Relaxed surfaces of C5Ti6GaSb (P3m1)

Miller indices refer to the conventional cell with roughly a = 3.1 Å, c = 18.9 Å. A slab's termination, or an adsorbate's site, needn't be the most stable one. Unless it was free, the lattice is the bulk crystal's, which may come from another functional.

A (01-15) slab (25 C, 5 Ga, 5 Sb and 30 Ti atoms), relaxed in PBEsol with the first 13 atoms held:
65
Lattice="3.0857 0 0 -1.5429 23.1982 0 0 0 24.0688" pbc="T T F"
Ga 0 9.652 11.719
Ti 0 15.718 11.804
C 1.543 17.103 11.918
Ti 0 18.699 11.883
C 1.543 20.164 11.941
Ti 0 21.699 11.949
C 0 0 11.982
Ti 1.543 1.503 12.013
C 0 3.036 12.022
C 0 6.103 12.041
Ti 1.543 4.495 12.084
Ti 1.543 7.473 12.165
Sb 1.543 13.397 12.35
Ga 0 6.774 7.425
Sb 1.543 10.102 7.441
Ti 0 12.741 7.465
C 1.543 14.064 7.481
C 1.543 17.148 7.565
C 1.543 20.189 7.613
C 0 0.018 7.655
C 0 3.058 7.662
Ti 0 15.708 7.661
Ti 0 18.694 7.712
Ti 1.543 1.463 7.794
Ti 1.543 4.385 7.778
Ti 0 21.692 7.754
Ga 1.543 8.214 9.446
Ti 1.543 14.159 9.63
C 0 15.587 9.74
Ti 1.543 17.171 9.748
C 1.543 1.525 9.842
C 1.543 4.596 9.836
C 0 18.666 9.762
Ti 1.543 20.181 9.807
C 0 21.696 9.802
Ti 0 2.99 9.904
Ti 1.543 23.189 9.861
Ti 0 5.959 9.987
Sb 0 11.73 9.983
Ga 1.543 11.144 13.825
Ti 1.543 17.275 14.039
Ti 0 0.022 14.094
C 1.543 1.508 14.149
Ti 0 3.011 14.143
C 0 18.652 14.125
Ti 1.543 20.233 14.05
C 0 21.696 14.107
C 1.543 4.517 14.191
Ti 0 5.997 14.211
C 1.543 7.558 14.221
Ti 0 8.973 14.337
Sb 0 15.011 14.794
Ga 0 12.498 15.967
Ti 1.543 1.516 16.201
Ti 1.543 4.484 16.245
Ti 0 18.898 16.188
Ti 0 21.775 16.158
C 0 0.017 16.303
Ti 1.543 7.431 16.307
C 1.543 20.23 16.286
C 0 3.004 16.351
C 0 6.011 16.405
Ti 1.543 10.348 16.405
C 0 9.044 16.463
Sb 1.543 16.674 17.125

A (0001) slab (5 C, 1 Ga, 1 Sb and 6 Ti atoms), relaxed in PBEsol with the first 7 atoms held:
13
Lattice="3.0857 0 0 -1.5429 2.6723 0 0 0 30.9661" pbc="T T F"
Ti 0 0 11.954
C 0 1.782 13.118
Ti 1.543 0.891 14.367
C 0 0 15.575
Ti 0 1.782 16.785
C 1.543 0.891 18.033
Ti 0 0 19.19
Sb 0 0 7.24
Ti 0 1.782 9.568
C 1.543 0.891 10.62
C 0 1.782 20.523
Ti 1.543 0.891 21.581
Ga 0 0 23.698

A (01-13) slab (25 C, 5 Ga, 5 Sb and 30 Ti atoms), relaxed in PBEsol with the first 27 atoms held:
65
Lattice="3.0857 0 0 -1.5429 20.5888 0 0 0 28.0982" pbc="T T F"
C 0 0 11.572
Ti 1.543 1.462 11.922
C 0 2.958 12.256
Sb 0 11.973 12.314
Ti 1.543 14.357 12.273
Ti 1.543 4.371 12.626
C 0 15.686 12.678
C 0 5.951 12.925
Ti 1.543 17.254 12.982
Ti 1.543 7.264 13.337
C 0 18.673 13.35
Ga 0 9.488 13.364
Ti 1.543 20.171 13.683
C 1.543 1.041 14.034
Ti 0 2.503 14.383
C 1.543 3.999 14.718
Ti 0 15.398 14.734
Sb 1.543 13.014 14.775
Ti 0 5.412 15.087
C 1.543 16.727 15.14
C 1.543 6.992 15.387
Ti 0 18.294 15.444
Ti 0 8.304 15.799
Ga 1.543 10.529 15.825
C 1.543 19.713 15.811
Ti 1.543 0.623 16.145
C 0 2.081 16.495
Ti 1.543 12.591 7.382
C 0 13.81 7.673
Ti 1.543 15.317 8.25
C 0 16.716 8.445
Ti 1.543 18.16 8.916
C 0 19.628 9.123
Sb 1.543 10.784 9.335
Ti 0 0.458 9.571
C 1.543 1.961 9.797
Ti 0 13.321 9.828
Ti 0 3.341 10.24
C 1.543 14.687 10.233
C 1.543 4.911 10.451
Ti 0 16.225 10.587
Ti 0 6.17 10.869
Ga 1.543 8.541 10.918
C 1.543 17.675 10.912
Ti 0 19.138 11.27
Ti 1.543 3.536 16.795
C 0 4.995 17.159
Ti 1.543 16.509 17.29
Ti 1.543 6.433 17.487
Sb 0 14.123 17.453
C 0 17.806 17.618
C 0 7.958 17.832
Ti 1.543 19.346 17.828
Ti 1.543 9.31 18.247
Ga 0 11.53 18.217
C 1.543 0.141 18.276
Ti 0 1.636 18.498
C 1.543 3.059 18.957
Ti 0 4.526 19.16
C 1.543 5.986 19.64
Ti 0 7.388 19.842
Sb 1.543 15.156 20.06
C 1.543 8.94 20.335
Ga 1.543 12.463 20.518
Ti 0 10.219 20.581
